Relaxed structures: Pnma CoB(110) on P-3m1 PtSe2(0001)

5 cells of CoB(110) on 10 of PtSe2(0001), with [1-12] along [5-4-10]; the film is strained by +3.5% and +1.0% in the plane and −1.3% along its normal. The learned potential PET-MAD placed the film on the substrate, for up to three pairs of terminations. DFT then relaxed up to 6 Å on each side of the interface, with the rest of the substrate held and the rest of the film rigid, and the same atoms of each slab alone.

The interface (80 B, 80 Co, 30 Pt and 60 Se atoms), relaxed in r2SCAN+rVV10:
250
Lattice="-1.8651 9.6915 0 -11.1908 -6.461 0 0 0 38.4" pbc="T T F"
Se -11.186 -2.155 7.052
Se -7.455 -2.155 7.052
Se -9.32 1.076 7.052
Se -5.59 1.076 7.052
Se -1.86 1.076 7.052
Se -11.186 4.306 7.052
Se -7.455 4.306 7.052
Se -3.725 4.306 7.052
Se -5.59 7.537 7.052
Se -1.86 7.537 7.052
Pt -9.32 -3.232 8.357
Pt -11.186 -0.001 8.357
Pt -7.455 -0.001 8.357
Pt -3.725 -0.001 8.357
Pt -13.051 3.229 8.357
Pt -9.32 3.229 8.357
Pt -5.59 3.23 8.357
Pt -1.86 3.229 8.357
Pt -7.455 6.46 8.357
Pt -3.725 6.46 8.357
Se -11.188 -4.309 9.643
Se -9.323 -1.078 9.643
Se -5.593 -1.078 9.643
Se -11.188 2.152 9.643
Se -7.458 2.152 9.643
Se -3.728 2.152 9.643
Se -9.323 5.383 9.643
Se -5.593 5.383 9.643
Se -1.863 5.383 9.643
Se -3.728 8.614 9.643
Se -9.326 -5.384 12.343
Se -11.191 -2.154 12.343
Se -7.461 -2.154 12.343
Se -3.73 -2.154 12.343
Se -9.326 1.077 12.343
Se -5.595 1.077 12.343
Se -1.865 1.077 12.343
Se -7.461 4.307 12.343
Se -3.73 4.307 12.343
Se -1.865 7.538 12.343
Pt -9.326 -3.231 13.646
Pt -5.595 -3.231 13.646
Pt -11.191 0 13.646
Pt -7.461 0 13.646
Pt -3.73 0 13.646
Pt 0 0 13.646
Pt -9.326 3.23 13.646
Pt -5.595 3.231 13.646
Pt -1.865 3.231 13.646
Pt -3.73 6.461 13.646
Se -11.191 -4.307 14.949
Se -7.461 -4.307 14.949
Se -9.326 -1.077 14.949
Se -5.595 -1.077 14.949
Se -1.865 -1.077 14.949
Se -11.191 2.154 14.949
Se -7.461 2.154 14.949
Se -3.73 2.154 14.949
Se -5.595 5.384 14.949
Se -1.865 5.384 14.949
Se -1.879 7.537 17.325
Se -11.134 -2.163 17.371
Se -1.835 1.086 17.445
Se -3.8 4.234 17.428
Se -3.843 -2.178 17.522
Se -9.273 1.106 17.469
Se -9.354 -5.3 17.608
Se -5.676 1.043 17.555
Se -7.484 4.324 17.627
Se -7.426 -2.251 17.747
Pt -11.201 0.017 18.622
Pt -3.742 6.43 18.636
Pt -3.764 -0.03 18.747
Pt -1.824 3.237 18.681
Pt -1.877 9.658 18.744
Pt -9.383 3.2 18.819
Pt -5.596 3.223 18.84
Pt -7.507 -0.033 18.89
Pt -9.42 -3.196 18.957
Pt -7.412 6.445 19.018
Se -1.821 5.379 19.863
Se -3.767 8.527 19.892
Se -11.265 2.101 20.046
Se -3.729 2.135 20.113
Se -9.447 -1.018 20.15
Se -7.441 2.139 20.167
Se -11.286 -4.184 20.326
Se -5.459 5.375 20.259
Se -9.236 5.258 20.406
Se -5.54 -0.976 20.466
Co -9.268 -3.804 21.759
Co -8.283 3.469 21.91
Co -5.253 0.889 22.03
Co -1.25 5.415 22.012
Co -4.091 8.069 22.029
B -11.39 -2.891 22.104
B -4.108 -0.872 22.18
B -7.128 1.704 22.197
B -3.046 6.278 22.231
B -3.872 2.316 22.297
B -10.252 4.12 22.251
B -8.029 -2.266 22.418
B -11.052 0.352 22.394
B -6.925 4.842 22.421
B -0.907 -0.276 22.459
Co -9.94 -1.392 22.55
Co -6.96 -3.971 22.76
Co -2.848 0.599 22.838
Co -5.863 3.167 22.85
Co -5.001 5.543 22.814
Co -1.733 7.69 22.847
Co -6.164 -1.565 22.943
Co -9.16 1.002 23.061
Co -2.044 2.967 23.066
Co -12.1 3.588 23.058
B -8.077 -0.774 23.344
B -0.945 1.206 23.349
B -3.937 3.773 23.29
B -6.941 6.343 23.335
B -11.024 1.816 23.358
B -8.876 -4.55 23.614
B -11.832 -2.012 23.602
B -4.766 -0.066 23.636
B -7.776 2.535 23.62
B -3.689 7.038 23.674
Co -10.773 -3.75 23.884
Co -3.745 -1.851 23.938
Co -6.74 0.74 23.953
Co -9.682 3.346 23.97
Co -2.654 5.28 23.974
Co -8.451 -2.642 24.365
Co -1.338 -0.704 24.406
Co -11.399 -0.112 24.354
Co -4.309 1.893 24.376
Co -7.315 4.485 24.412
B -10.355 -1.839 24.697
B -3.283 0.116 24.74
B -6.272 2.702 24.741
B -9.256 5.285 24.735
B -2.168 7.213 24.748
B -7.034 -1.088 24.844
B -5.905 6.023 24.834
B -11.127 -5.583 24.864
B -10.01 1.493 24.867
B -2.939 3.442 24.863
Co -5.983 -2.852 25.228
Co -11.939 2.285 25.247
Co -4.867 4.257 25.206
Co -8.96 -0.295 25.253
Co -1.873 1.655 25.255
Co -9.235 -4.947 25.611
Co -5.128 -0.432 25.614
Co -8.108 2.155 25.615
Co -1.021 4.086 25.601
Co -4.02 6.681 25.635
B -11.153 -4.144 25.986
B -4.075 -2.216 25.991
B -7.053 0.364 25.989
B -10.041 2.951 25.999
B -2.957 4.891 25.997
B -7.808 -3.4 26.181
B -10.79 -0.833 26.17
B -3.714 1.119 26.184
B -6.689 3.701 26.189
B -2.588 8.223 26.192
Co -9.75 -2.604 26.536
Co -2.662 -0.666 26.536
Co -5.646 1.919 26.536
Co -8.631 4.503 26.536
Co -1.543 6.441 26.536
Co -7.365 -1.448 26.917
Co -0.277 0.49 26.917
Co -10.349 1.136 26.917
Co -3.261 3.075 26.917
Co -6.246 5.659 26.917
B -6.357 -3.248 27.262
B -9.341 -0.664 27.262
B -2.254 1.274 27.262
B -12.326 1.92 27.262
B -5.238 3.859 27.262
B -10.102 -4.43 27.453
B -5.999 0.093 27.453
B -8.983 2.677 27.453
B -1.895 4.615 27.453
B -4.88 7.2 27.453
Co -4.96 -1.715 27.826
Co -7.944 0.87 27.826
Co -0.856 2.808 27.826
Co -10.928 3.454 27.826
Co -3.841 5.393 27.826
Co -8.181 -3.804 28.187
Co -11.165 -1.22 28.187
Co -4.078 0.719 28.187
Co -7.062 3.303 28.187
Co -2.959 7.826 28.187
B -10.114 -3.004 28.587
B -3.026 -1.065 28.587
B -6.01 1.519 28.587
B -8.995 4.104 28.587
B -1.907 6.042 28.587
B -6.789 -2.291 28.725
B -9.774 0.294 28.725
B -2.686 2.232 28.725
B -12.758 2.878 28.725
B -5.67 4.816 28.725
Co -8.737 -1.484 29.04
Co -1.65 0.454 29.04
Co -11.722 1.1 29.04
Co -4.634 3.038 29.04
Co -7.618 5.623 29.04
Co -10.416 -4.839 29.474
Co -6.312 -0.317 29.474
Co -9.297 2.268 29.474
Co -2.209 4.206 29.474
Co -5.193 6.79 29.474
B -5.294 -2.093 29.794
B -8.279 0.491 29.794
B -1.191 2.43 29.794
B -11.263 3.076 29.794
B -4.175 5.014 29.794
B -9.115 -3.355 30.156
B -12.099 -0.771 30.156
B -5.011 1.167 30.156
B -7.996 3.752 30.156
B -3.892 8.275 30.156
Co -11.006 -2.54 30.384
Co -3.918 -0.601 30.384
Co -6.902 1.983 30.384
Co -9.887 4.567 30.384
Co -2.799 6.506 30.384
Co -7.218 -2.735 30.637
Co -10.202 -0.151 30.637
Co -3.115 1.788 30.637
Co -6.099 4.372 30.637
Co -1.995 8.895 30.637
B -9.133 -1.844 31.048
B -2.046 0.094 31.048
B -12.117 0.741 31.048
B -5.03 2.679 31.048
B -8.014 5.263 31.048
B -5.901 -1.303 31.257
B -8.885 1.282 31.257
B -1.798 3.22 31.257
B -11.869 3.866 31.257
B -4.782 5.804 31.257
Co -7.799 -0.443 31.388
Co -0.711 1.495 31.388
Co -10.783 2.141 31.388
Co -3.696 4.08 31.388
Co -6.68 6.664 31.388

The strained slab of Pnma CoB(110) alone (80 B and 80 Co atoms), relaxed in r2SCAN+rVV10:
160
Lattice="-1.8651 9.6915 0 -11.1908 -6.461 0 0 0 22.4" pbc="T T F"
Co -9.416 -3.695 6.48
Co -5.312 0.828 6.48
Co -8.297 3.412 6.48
Co -1.209 5.35 6.48
Co -4.193 7.935 6.48
B -11.294 -2.827 6.648
B -4.206 -0.889 6.648
B -7.191 1.696 6.648
B -10.175 4.28 6.648
B -3.087 6.218 6.648
B -8.091 -2.294 6.86
B -1.004 -0.356 6.86
B -11.075 0.29 6.86
B -3.988 2.229 6.86
B -6.972 4.813 6.86
Co -7.012 -3.987 7.275
Co -9.996 -1.403 7.275
Co -2.909 0.535 7.275
Co -5.893 3.12 7.275
Co -1.79 7.643 7.275
Co -6.222 -1.603 7.522
Co -9.207 0.981 7.522
Co -2.119 2.92 7.522
Co -12.191 3.566 7.522
Co -5.103 5.504 7.522
B -8.088 -0.783 7.761
B -1 1.155 7.761
B -11.072 1.801 7.761
B -3.984 3.74 7.761
B -6.968 6.324 7.761
B -8.942 -4.605 8.103
B -11.926 -2.02 8.103
B -4.839 -0.082 8.103
B -7.823 2.502 8.103
B -3.72 7.025 8.103
Co -10.875 -3.789 8.418
Co -3.787 -1.851 8.418
Co -6.772 0.734 8.418
Co -9.756 3.318 8.418
Co -2.668 5.256 8.418
Co -8.447 -2.652 8.867
Co -1.36 -0.713 8.867
Co -11.431 -0.067 8.867
Co -4.344 1.871 8.867
Co -7.328 4.455 8.867
B -10.405 -1.846 9.203
B -3.317 0.092 9.203
B -6.301 2.676 9.203
B -9.286 5.261 9.203
B -2.198 7.199 9.203
B -11.171 -5.63 9.326
B -7.068 -1.107 9.326
B -10.052 1.477 9.326
B -2.965 3.415 9.326
B -5.949 6 9.326
Co -6.017 -2.907 9.716
Co -9.001 -0.323 9.716
Co -1.913 1.615 9.716
Co -11.985 2.262 9.716
Co -4.897 4.2 9.716
Co -9.263 -4.981 10.088
Co -5.159 -0.458 10.088
Co -8.143 2.126 10.088
Co -1.056 4.065 10.088
Co -4.04 6.649 10.088
B -11.194 -4.184 10.461
B -4.107 -2.246 10.461
B -7.091 0.338 10.461
B -10.075 2.923 10.461
B -2.988 4.861 10.461
B -7.851 -3.441 10.66
B -10.835 -0.857 10.66
B -3.748 1.082 10.66
B -6.732 3.666 10.66
B -2.629 8.189 10.66
Co -9.79 -2.636 11.011
Co -2.702 -0.698 11.011
Co -5.686 1.886 11.011
Co -8.671 4.471 11.011
Co -1.583 6.409 11.011
Co -7.405 -1.48 11.391
Co -0.317 0.458 11.391
Co -10.389 1.104 11.391
Co -3.301 3.042 11.391
Co -6.286 5.627 11.391
B -6.397 -3.281 11.737
B -9.381 -0.696 11.737
B -2.294 1.242 11.737
B -12.365 1.888 11.737
B -5.278 3.827 11.737
B -10.142 -4.462 11.928
B -6.039 0.06 11.928
B -9.023 2.645 11.928
B -1.935 4.583 11.928
B -4.92 7.168 11.928
Co -5 -1.747 12.301
Co -7.984 0.838 12.301
Co -0.896 2.776 12.301
Co -10.968 3.422 12.301
Co -3.88 5.36 12.301
Co -8.221 -3.836 12.662
Co -11.205 -1.252 12.662
Co -4.118 0.686 12.662
Co -7.102 3.271 12.662
Co -2.999 7.793 12.662
B -10.154 -3.036 13.062
B -3.066 -1.098 13.062
B -6.05 1.487 13.062
B -9.035 4.071 13.062
B -1.947 6.01 13.062
B -6.829 -2.323 13.2
B -9.813 0.262 13.2
B -2.726 2.2 13.2
B -12.798 2.846 13.2
B -5.71 4.784 13.2
Co -8.777 -1.517 13.515
Co -1.69 0.422 13.515
Co -11.761 1.068 13.515
Co -4.674 3.006 13.515
Co -7.658 5.591 13.515
Co -10.456 -4.872 13.949
Co -6.352 -0.349 13.949
Co -9.336 2.235 13.949
Co -2.249 4.174 13.949
Co -5.233 6.758 13.949
B -5.334 -2.125 14.269
B -8.318 0.459 14.269
B -1.231 2.398 14.269
B -11.303 3.044 14.269
B -4.215 4.982 14.269
B -9.155 -3.387 14.631
B -12.139 -0.803 14.631
B -5.051 1.135 14.631
B -8.036 3.72 14.631
B -3.932 8.242 14.631
Co -11.046 -2.572 14.859
Co -3.958 -0.634 14.859
Co -6.942 1.951 14.859
Co -9.927 4.535 14.859
Co -2.839 6.474 14.859
Co -7.258 -2.767 15.112
Co -10.242 -0.183 15.112
Co -3.154 1.756 15.112
Co -6.139 4.34 15.112
Co -2.035 8.863 15.112
B -9.173 -1.876 15.523
B -2.086 0.062 15.523
B -12.157 0.708 15.523
B -5.07 2.647 15.523
B -8.054 5.231 15.523
B -5.941 -1.335 15.732
B -8.925 1.249 15.732
B -1.837 3.188 15.732
B -11.909 3.834 15.732
B -4.822 5.772 15.732
Co -7.839 -0.475 15.863
Co -0.751 1.463 15.863
Co -10.823 2.109 15.863
Co -3.735 4.048 15.863
Co -6.72 6.632 15.863

The interface (80 B, 80 Co, 30 Pt and 60 Se atoms), relaxed in r2SCAN+rVV10:
250
Lattice="-1.8651 9.6915 0 -11.1908 -6.461 0 0 0 38.4" pbc="T T F"
Se -11.186 -2.155 6.956
Se -7.455 -2.155 6.956
Se -9.32 1.076 6.956
Se -5.59 1.076 6.956
Se -1.86 1.076 6.956
Se -11.186 4.306 6.956
Se -7.455 4.306 6.956
Se -3.725 4.306 6.956
Se -5.59 7.537 6.956
Se -1.86 7.537 6.956
Pt -9.32 -3.232 8.261
Pt -11.186 -0.001 8.261
Pt -7.455 -0.001 8.261
Pt -3.725 -0.001 8.261
Pt -13.051 3.229 8.261
Pt -9.32 3.229 8.261
Pt -5.59 3.23 8.261
Pt -1.86 3.229 8.261
Pt -7.455 6.46 8.261
Pt -3.725 6.46 8.261
Se -11.188 -4.309 9.548
Se -9.323 -1.078 9.548
Se -5.593 -1.078 9.548
Se -11.188 2.152 9.548
Se -7.458 2.152 9.548
Se -3.728 2.152 9.548
Se -9.323 5.383 9.548
Se -5.593 5.383 9.548
Se -1.863 5.383 9.548
Se -3.728 8.614 9.548
Se -9.326 -5.384 12.248
Se -11.191 -2.154 12.248
Se -7.461 -2.154 12.248
Se -3.73 -2.154 12.248
Se -9.326 1.077 12.248
Se -5.595 1.077 12.248
Se -1.865 1.077 12.248
Se -7.461 4.307 12.248
Se -3.73 4.307 12.248
Se -1.865 7.538 12.248
Pt -9.326 -3.231 13.55
Pt -5.595 -3.231 13.55
Pt -11.191 0 13.55
Pt -7.461 0 13.55
Pt -3.73 0 13.55
Pt 0 0 13.55
Pt -9.326 3.23 13.55
Pt -5.595 3.231 13.55
Pt -1.865 3.231 13.55
Pt -3.73 6.461 13.55
Se -11.191 -4.307 14.853
Se -7.461 -4.307 14.853
Se -9.326 -1.077 14.853
Se -5.595 -1.077 14.853
Se -1.865 -1.077 14.853
Se -11.191 2.154 14.853
Se -7.461 2.154 14.853
Se -3.73 2.154 14.853
Se -5.595 5.384 14.853
Se -1.865 5.384 14.853
Se -3.806 -2.141 17.271
Se -1.853 1.168 17.29
Se -3.767 4.327 17.322
Se -11.166 -2.063 17.44
Se -5.624 1.13 17.377
Se -1.844 7.642 17.395
Se -7.498 -2.136 17.457
Se -9.416 1.199 17.543
Se -9.237 -5.291 17.587
Se -7.537 4.234 17.587
Pt -3.706 0.035 18.547
Pt -3.764 6.521 18.524
Pt -1.897 3.294 18.622
Pt -5.642 -3.247 18.712
Pt -7.488 0.057 18.684
Pt -0.057 0.109 18.671
Pt -9.314 -3.119 18.841
Pt -11.249 0.088 18.788
Pt -5.539 3.213 18.751
Pt -9.374 3.261 19.004
Se -5.479 -1.087 19.948
Se -1.931 -1.045 19.896
Se -5.572 5.473 19.919
Se -11.195 -4.126 20.003
Se -3.59 2.063 20.017
Se -2.049 5.435 20.019
Se -9.397 -0.901 20.107
Se -7.379 2.058 20.113
Se -11.524 2.247 20.195
Se -7.516 -4.132 20.413
B -5.157 6.324 21.738
B -10.339 -5.279 21.847
B -6.225 -0.733 21.824
B -9.104 1.764 21.899
Co -10.308 3.666 21.892
B -2.08 3.76 21.939
Co -4.356 -1.611 22.091
Co -3.154 5.486 22.098
Co -11.521 -3.601 22.18
Co -7.3 1.064 22.178
Co -9.575 -0.127 22.318
Co -2.627 1.842 22.328
Co -12.528 2.515 22.438
Co -6.66 -2.654 22.48
B -7.728 -0.909 22.649
Co -5.488 4.527 22.561
B -0.686 0.957 22.658
B -10.626 1.7 22.724
B -3.642 3.612 22.71
B -6.625 6.221 22.727
B -7.963 -4.133 22.914
B -10.904 -1.534 22.943
B -3.87 0.381 22.924
B -6.795 3.014 22.949
B -2.664 7.499 22.907
Co -1.923 -0.462 23.305
Co -11.959 0.212 23.328
Co -9.025 -2.379 23.351
Co -4.917 2.162 23.36
Co -7.881 4.744 23.356
Co -4.58 6.847 23.601
Co -9.798 -4.77 23.657
Co -5.702 -0.226 23.674
Co -8.726 2.408 23.68
Co -1.555 4.324 23.715
B -10.873 -2.995 24.025
B -3.81 -1.07 23.99
B -6.792 1.558 24.042
B -9.793 4.117 23.974
B -2.665 6.058 24.003
B -7.194 -1.792 24.201
B -0.087 0.115 24.201
B -10.145 0.764 24.197
B -3.066 2.705 24.192
B -6.058 5.325 24.245
Co -8.2 0.006 24.529
Co -1.126 1.913 24.497
Co -5.209 -2.591 24.56
Co -11.181 2.553 24.581
Co -4.06 4.504 24.58
Co -3.48 0.787 24.948
Co -7.597 -3.725 24.96
Co -10.569 -1.144 24.981
Co -6.473 3.389 24.983
Co -2.367 7.89 24.95
B -8.637 -1.947 25.323
B -1.55 -0.019 25.309
B -11.619 0.621 25.315
B -4.528 2.567 25.326
B -7.529 5.16 25.332
B -4.868 -0.767 25.488
B -7.868 1.828 25.494
B -0.759 3.742 25.497
B -10.84 4.392 25.483
B -3.755 6.344 25.475
Co -2.949 -1.568 25.84
Co -10.043 -3.517 25.862
Co -5.941 1.022 25.861
Co -8.929 3.614 25.869
Co -1.845 5.542 25.874
Co -10.916 -5.938 26.209
Co -6.802 -1.41 26.21
Co -9.783 1.164 26.216
Co -2.687 3.096 26.206
Co -5.678 5.696 26.222
B -4.871 -2.213 26.604
B -7.856 0.371 26.604
B -0.768 2.31 26.604
B -10.84 2.956 26.604
B -3.752 4.894 26.604
B -8.22 -2.963 26.781
B -11.204 -0.379 26.781
B -4.117 1.559 26.781
B -7.101 4.144 26.781
B -2.998 8.666 26.781
Co -9.245 -1.165 27.156
Co -2.157 0.773 27.156
Co -12.229 1.419 27.156
Co -5.142 3.358 27.156
Co -8.126 5.942 27.156
Co -8.629 -4.902 27.496
Co -11.613 -2.317 27.496
Co -4.525 -0.379 27.496
Co -7.51 2.205 27.496
Co -3.406 6.728 27.496
B -9.66 -3.131 27.876
B -2.572 -1.193 27.876
B -5.556 1.391 27.876
B -8.541 3.976 27.876
B -1.453 5.914 27.876
B -5.9 -1.897 28.074
B -8.885 0.688 28.074
B -1.797 2.626 28.074
B -11.869 3.272 28.074
B -4.781 5.211 28.074
Co -11.042 -4.64 28.439
Co -6.939 -0.117 28.439
Co -9.923 2.467 28.439
Co -2.835 4.406 28.439
Co -5.819 6.99 28.439
Co -7.845 -2.59 28.769
Co -10.829 -0.006 28.769
Co -3.741 1.933 28.769
Co -6.726 4.517 28.769
Co -2.622 9.04 28.769
B -5.909 -3.327 29.149
B -8.893 -0.742 29.149
B -1.805 1.196 29.149
B -11.877 1.842 29.149
B -4.789 3.78 29.149
B -9.213 -4.104 29.377
B -5.109 0.419 29.377
B -8.093 3.004 29.377
B -1.006 4.942 29.377
B -3.99 7.526 29.377
Co -10.29 -2.361 29.651
Co -3.203 -0.423 29.651
Co -6.187 2.162 29.651
Co -9.171 4.746 29.651
Co -2.084 6.684 29.651
Co -5.505 -1.464 30.061
Co -8.489 1.12 30.061
Co -1.402 3.059 30.061
Co -11.474 3.705 30.061
Co -4.386 5.643 30.061
B -10.668 -4.235 30.489
B -6.565 0.288 30.489
B -9.549 2.873 30.489
B -2.462 4.811 30.489
B -5.446 7.395 30.489
B -6.824 -2.884 30.73
B -9.808 -0.299 30.73
B -2.72 1.639 30.73
B -12.792 2.285 30.73
B -5.705 4.223 30.73
Co -7.94 -1.159 30.793
Co -0.852 0.779 30.793
Co -10.924 1.425 30.793
Co -3.837 3.364 30.793
Co -6.821 5.948 30.793
Co -8.674 -3.491 31.17
Co -11.658 -0.906 31.17
Co -4.571 1.032 31.17
Co -7.555 3.616 31.17
Co -3.452 8.139 31.17
B -9.708 -1.845 31.499
B -2.621 0.093 31.499
B -5.605 2.677 31.499
B -8.589 5.262 31.499
B -1.502 7.2 31.499

The strained slab of Pnma CoB(110) alone (80 B and 80 Co atoms), relaxed in r2SCAN+rVV10:
160
Lattice="-1.8651 9.6915 0 -11.1908 -6.461 0 0 0 23.04" pbc="T T F"
B -10.328 -5.272 6.691
B -6.225 -0.749 6.691
B -9.209 1.835 6.691
B -2.121 3.774 6.691
B -5.106 6.358 6.691
Co -11.473 -3.518 6.98
Co -4.385 -1.58 6.98
Co -7.369 1.005 6.98
Co -10.354 3.589 6.98
Co -3.266 5.528 6.98
Co -6.638 -2.55 7.399
B -7.787 -0.875 7.435
Co -9.622 0.034 7.399
B -0.699 1.064 7.435
B -10.771 1.71 7.435
Co -2.534 1.972 7.399
Co -12.606 2.618 7.399
B -3.683 3.648 7.435
Co -5.519 4.557 7.399
B -6.667 6.233 7.435
B -7.931 -4.059 7.754
B -10.915 -1.474 7.754
B -3.827 0.464 7.754
B -6.811 3.049 7.754
B -2.708 7.571 7.754
Co -9.006 -2.314 8.172
Co -1.919 -0.375 8.172
Co -11.99 0.271 8.172
Co -4.903 2.209 8.172
Co -7.887 4.793 8.172
Co -9.781 -4.679 8.489
Co -5.678 -0.157 8.489
Co -8.662 2.428 8.489
Co -1.575 4.366 8.489
Co -4.559 6.951 8.489
B -10.893 -2.945 8.807
B -3.805 -1.007 8.807
B -6.79 1.578 8.807
B -9.774 4.162 8.807
B -2.687 6.1 8.807
B -7.171 -1.708 9.063
B -0.083 0.23 9.063
B -10.155 0.876 9.063
B -3.067 2.814 9.063
B -6.052 5.399 9.063
Co -5.175 -2.531 9.415
Co -8.159 0.054 9.415
Co -1.071 1.992 9.415
Co -11.143 2.638 9.415
Co -4.055 4.577 9.415
Co -7.581 -3.67 9.776
Co -10.565 -1.085 9.775
Co -3.478 0.853 9.776
Co -6.462 3.438 9.776
Co -2.359 7.96 9.776
B -8.633 -1.887 10.155
B -1.545 0.051 10.155
B -11.617 0.697 10.155
B -4.529 2.636 10.155
B -7.513 5.22 10.155
B -4.861 -0.693 10.318
B -7.846 1.891 10.318
B -0.758 3.83 10.318
B -10.83 4.476 10.318
B -3.742 6.414 10.318
Co -10.031 -3.427 10.689
Co -2.944 -1.488 10.689
Co -5.928 1.096 10.689
Co -8.912 3.68 10.689
Co -1.825 5.619 10.689
Co -10.901 -5.872 11.059
Co -6.798 -1.349 11.059
Co -9.782 1.235 11.059
Co -2.695 3.174 11.059
Co -5.679 5.758 11.059
B -4.862 -2.139 11.438
B -7.846 0.445 11.438
B -0.759 2.384 11.438
B -10.83 3.03 11.438
B -3.743 4.968 11.438
B -8.211 -2.89 11.615
B -11.195 -0.305 11.615
B -4.107 1.633 11.615
B -7.092 4.217 11.615
B -2.988 8.74 11.615
Co -9.236 -1.091 11.99
Co -2.148 0.847 11.99
Co -12.22 1.493 11.99
Co -5.132 3.431 11.99
Co -8.116 6.016 11.99
Co -8.619 -4.828 12.33
Co -11.604 -2.244 12.33
Co -4.516 -0.305 12.33
Co -7.5 2.279 12.33
Co -3.397 6.802 12.33
B -9.65 -3.058 12.71
B -2.563 -1.119 12.71
B -5.547 1.465 12.71
B -8.531 4.049 12.71
B -1.444 5.988 12.71
B -5.891 -1.823 12.908
B -8.875 0.762 12.908
B -1.788 2.7 12.908
B -11.86 3.346 12.908
B -4.772 5.284 12.908
Co -11.033 -4.566 13.273
Co -6.929 -0.043 13.273
Co -9.913 2.541 13.273
Co -2.826 4.48 13.273
Co -5.81 7.064 13.273
Co -7.835 -2.516 13.603
Co -10.819 0.068 13.603
Co -3.732 2.006 13.603
Co -6.716 4.591 13.603
Co -2.613 9.114 13.603
B -5.899 -3.253 13.983
B -8.883 -0.669 13.983
B -1.796 1.27 13.983
B -11.868 1.916 13.983
B -4.78 3.854 13.983
B -9.203 -4.03 14.211
B -5.1 0.493 14.211
B -8.084 3.077 14.211
B -0.997 5.016 14.211
B -3.981 7.6 14.211
Co -10.281 -2.287 14.485
Co -3.193 -0.349 14.485
Co -6.178 2.235 14.485
Co -9.162 4.82 14.485
Co -2.074 6.758 14.485
Co -5.496 -1.39 14.895
Co -8.48 1.194 14.895
Co -1.393 3.133 14.895
Co -11.464 3.779 14.895
Co -4.377 5.717 14.895
B -10.659 -4.161 15.323
B -6.556 0.362 15.323
B -9.54 2.946 15.323
B -2.452 4.885 15.323
B -5.437 7.469 15.323
B -6.814 -2.81 15.564
Co -7.931 -1.085 15.627
B -9.798 -0.226 15.564
Co -0.843 0.853 15.627
Co -10.915 1.499 15.627
B -2.711 1.713 15.564
B -12.783 2.359 15.564
Co -3.827 3.437 15.627
B -5.695 4.297 15.564
Co -6.811 6.022 15.627
Co -8.665 -3.417 16.004
Co -11.649 -0.833 16.004
Co -4.561 1.106 16.004
Co -7.546 3.69 16.004
Co -3.442 8.213 16.004
B -9.699 -1.772 16.333
B -2.611 0.167 16.333
B -5.596 2.751 16.333
B -8.58 5.336 16.333
B -1.492 7.274 16.333
